Relaxed crystal structures

GdYV2O8 (I-4m2), relaxed in r2SCAN+U:
{"group": "I-4m2", "cell": {"a": 7.171, "c": 6.316}, "sites": [["Gd", "2a", 0, 0, 0], ["Y", "2c", 0, 0.5, 0.25], ["V", "2b", 0, 0, 0.5], ["V", "2d", 0, 0.5, 0.75], ["O", "8i", 0.1844, 0, 0.6714], ["O", "8i", 0.318, 0, 0.0758]]}

Gd3YV4O16 (C222), relaxed in r2SCAN+U:
{"group": "C222", "cell": {"a": 6.33, "b": 10.17, "c": 10.174}, "sites": [["Gd", "2a", 0, 0, 0], ["Gd", "4k", 0.25, 0.25, 0.2512], ["Y", "2c", 0.5, 0, 0.5], ["V", "2b", 0, 0.5, 0], ["V", "2d", 0, 0, 0.5], ["V", "4k", 0.25, 0.25, 0.7475], ["O", "8l", 0.0782, 0.1589, 0.8395], ["O", "8l", 0.0784, 0.3423, 0.6562], ["O", "8l", 0.1723, 0.4086, 0.0913], ["O", "8l", 0.1738, 0.0908, 0.4092]]}
